Relaxed crystal structures

AgF5 (P21/c), relaxed in PBE:
{"group": "P2_1/c", "cell": {"a": 6.299, "b": 6.111, "c": 5.945, "beta": 116.5}, "sites": [["Ag", "2a", 0, 0, 0], ["F", "4e", 1.0009, 0.2907, 0.2544], ["F", "4e", 0.3614, 0.0003, 0.1903], ["F", "2b", 0.5, 0, 0]]}

Ag2F9 (P2/m), relaxed in PBE:
{"group": "P2/m", "cell": {"a": 5.83, "b": 5.833, "c": 6.27, "beta": 115.56}, "sites": [["Ag", "1a", 0, 0, 0], ["Ag", "1e", 0.5, 0.5, 0], ["F", "1c", 0, 0, 0.5], ["F", "2m", 0.1942, 0, 0.3608], ["F", "2n", 0.3539, 0.5, 0.6627], ["F", "4o", 0.2499, 0.2526, 0.9918]]}

AgF2 (Pbca), relaxed in PBE:
{"group": "Pbca", "cell": {"a": 5.261, "b": 5.718, "c": 6.133}, "sites": [["Ag", "4a", 0, 0, 0], ["F", "8c", 0.1944, 0.2968, 0.1168]]}
